Relaxed surfaces of CoNi4Sb4Te (Cmcm)

Miller indices refer to the conventional cell with roughly a = 3.9 Å, b = 34.1 Å, c = 5.1 Å. A slab's termination, or an adsorbate's site, needn't be the most stable one. Unless it was free, the lattice is the bulk crystal's, which may come from another functional.

A (010) slab (4 Co, 16 Ni, 16 Sb and 4 Te atoms), relaxed in r2SCAN:
40
Lattice="5.1344 0 0 0 7.8718 0 0 0 30.1752" pbc="T T F"
Te 3.851 3.909 7.21
Te 3.851 7.845 7.21
Ni 2.599 1.941 8.414
Ni 5.102 1.941 8.414
Ni 2.599 5.877 8.414
Ni 5.102 5.877 8.414
Sb 1.284 3.909 9.363
Sb 1.284 7.845 9.363
Sb 3.851 1.94 10.638
Sb 3.851 5.876 10.638
Ni 0.005 3.908 11.711
Ni 2.562 3.908 11.711
Ni 0.005 7.844 11.711
Ni 2.562 7.844 11.711
Sb 1.284 1.94 12.836
Sb 1.284 5.876 12.836
Sb 3.851 3.907 13.98
Sb 3.851 7.843 13.98
Co 0 1.939 15.088
Co 2.567 1.939 15.088
Co 0 5.875 15.088
Co 2.567 5.875 15.088
Sb 1.284 3.907 16.195
Sb 1.284 7.843 16.195
Sb 3.851 1.938 17.339
Sb 3.851 5.874 17.339
Ni 2.572 3.906 18.464
Ni 5.13 3.906 18.464
Ni 2.572 7.842 18.464
Ni 5.13 7.842 18.464
Sb 1.284 1.938 19.537
Sb 1.284 5.874 19.537
Sb 3.851 3.905 20.812
Sb 3.851 7.841 20.812
Ni 0.032 1.937 21.761
Ni 2.535 1.937 21.761
Ni 0.032 5.873 21.761
Ni 2.535 5.873 21.761
Te 1.284 3.905 22.965
Te 1.284 7.841 22.965

A (010) slab with H added as an adsorbate (8 Co, 1 H, 32 Ni, 32 Sb and 8 Te atoms), relaxed in r2SCAN with the first 44 atoms held:
81
Lattice="5.1344 7.8718 0 -5.1344 7.8718 0 0 0 30.1752" pbc="T T F"
Te -1.284 3.909 5.96
Te -1.284 7.845 5.96
Te 3.851 7.845 5.96
Te -1.284 11.781 5.96
Ni -0.032 1.941 7.164
Ni -2.535 5.877 7.164
Ni -0.032 5.877 7.164
Ni 2.599 5.877 7.164
Ni -2.535 9.813 7.164
Ni -0.032 9.813 7.164
Ni 2.599 9.813 7.164
Ni -0.032 13.749 7.164
Sb 1.284 3.909 8.113
Sb -3.851 7.845 8.113
Sb 1.284 7.845 8.113
Sb 1.284 11.781 8.113
Sb -1.284 5.876 9.388
Sb -1.284 9.812 9.388
Sb 3.851 9.812 9.388
Sb -1.284 13.748 9.388
Ni 0.005 3.908 10.461
Ni -2.572 7.844 10.461
Ni 0.005 7.844 10.461
Ni 2.562 7.844 10.461
Ni -2.572 11.78 10.461
Ni 0.005 11.78 10.461
Ni 2.562 11.78 10.461
Ni 0.005 15.716 10.461
Sb 1.284 5.876 11.586
Sb -3.851 9.812 11.586
Sb 1.284 9.812 11.586
Sb 1.284 13.748 11.586
Sb -1.284 3.907 12.73
Sb -1.284 7.843 12.73
Sb 3.851 7.843 12.73
Sb -1.284 11.779 12.73
Co 0 1.939 13.838
Co -2.567 5.875 13.838
Co 0 5.875 13.838
Co 2.567 5.875 13.838
Co -2.567 9.811 13.838
Co 0 9.811 13.838
Co 2.567 9.811 13.838
Co 0 13.747 13.838
Sb 1.28 3.91 14.957
Sb -3.855 7.84 14.957
Sb 1.286 7.841 14.957
Sb 1.286 11.782 14.957
Sb -1.284 5.862 16.088
Sb -1.285 9.811 16.086
Sb 3.85 9.811 16.105
Sb -1.284 13.76 16.087
Ni -0.003 3.9 17.24
Ni -2.564 7.836 17.21
Ni -0.005 7.836 17.211
Ni 2.568 7.85 17.239
Ni -2.564 11.786 17.211
Ni -0.005 11.786 17.21
Ni 2.568 11.772 17.24
Ni -0.003 15.722 17.24
Sb 1.282 5.876 18.302
Sb -3.826 9.811 18.322
Sb 1.256 9.811 18.322
Sb 1.282 13.747 18.302
Sb -1.286 7.818 19.521
Sb -1.285 11.805 19.521
Sb -1.285 3.894 19.588
Sb 3.849 7.857 19.587
Ni 0.065 1.94 20.526
Ni -2.599 5.884 20.516
Ni 0.029 5.884 20.516
Ni 2.535 5.867 20.516
Ni 2.498 9.811 20.527
Ni 0.029 13.739 20.516
Ni -2.546 9.812 20.609
Ni -0.025 9.811 20.608
H -1.285 9.811 21.603
Te 1.261 3.932 21.741
Te -3.873 7.82 21.741
Te 1.302 7.819 21.743
Te 1.302 11.804 21.741

A (010) slab with S added as an adsorbate (8 Co, 32 Ni, 1 S, 32 Sb and 8 Te atoms), relaxed in r2SCAN with the first 44 atoms held:
81
Lattice="5.1344 7.8718 0 -5.1344 7.8718 0 0 0 30.1752" pbc="T T F"
Te -1.284 3.909 5.96
Te -1.284 7.845 5.96
Te 3.851 7.845 5.96
Te -1.284 11.781 5.96
Ni -0.032 1.941 7.164
Ni -2.535 5.877 7.164
Ni -0.032 5.877 7.164
Ni 2.599 5.877 7.164
Ni -2.535 9.813 7.164
Ni -0.032 9.813 7.164
Ni 2.599 9.813 7.164
Ni -0.032 13.749 7.164
Sb 1.284 3.909 8.113
Sb -3.851 7.845 8.113
Sb 1.284 7.845 8.113
Sb 1.284 11.781 8.113
Sb -1.284 5.876 9.388
Sb -1.284 9.812 9.388
Sb 3.851 9.812 9.388
Sb -1.284 13.748 9.388
Ni 0.005 3.908 10.461
Ni -2.572 7.844 10.461
Ni 0.005 7.844 10.461
Ni 2.562 7.844 10.461
Ni -2.572 11.78 10.461
Ni 0.005 11.78 10.461
Ni 2.562 11.78 10.461
Ni 0.005 15.716 10.461
Sb 1.284 5.876 11.586
Sb -3.851 9.812 11.586
Sb 1.284 9.812 11.586
Sb 1.284 13.748 11.586
Sb -1.284 3.907 12.73
Sb -1.284 7.843 12.73
Sb 3.851 7.843 12.73
Sb -1.284 11.779 12.73
Co 0 1.939 13.838
Co -2.567 5.875 13.838
Co 0 5.875 13.838
Co 2.567 5.875 13.838
Co -2.567 9.811 13.838
Co 0 9.811 13.838
Co 2.567 9.811 13.838
Co 0 13.747 13.838
Sb 1.277 3.91 14.948
Sb -3.857 7.84 14.948
Sb 1.29 7.84 14.948
Sb 1.29 11.782 14.948
Sb -1.284 5.862 16.084
Sb -1.284 9.811 16.076
Sb 3.851 9.811 16.096
Sb -1.284 13.76 16.084
Ni -0.004 3.895 17.243
Ni -2.569 7.841 17.197
Ni 0.001 7.841 17.197
Ni 2.571 7.855 17.243
Ni -2.569 11.78 17.197
Ni 0.001 11.781 17.197
Ni 2.571 11.767 17.243
Ni -0.004 15.727 17.243
Sb 1.283 5.875 18.291
Sb -3.816 9.811 18.338
Sb 1.248 9.811 18.337
Sb 1.283 13.747 18.291
Sb -1.284 7.833 19.485
Sb -1.284 11.788 19.486
Sb -1.284 3.911 19.589
Sb 3.85 7.839 19.589
Ni 0.044 1.939 20.53
Ni 2.539 5.827 20.502
Ni -2.596 5.923 20.502
Ni 0.028 5.923 20.502
Ni 2.523 9.811 20.531
Ni 0.028 13.699 20.502
Ni -2.577 9.81 20.661
Ni 0.009 9.81 20.66
Te 1.226 3.962 21.736
Te -3.909 7.787 21.736
Te 1.34 7.787 21.736
Te 1.34 11.834 21.736
S -1.283 9.809 22.404
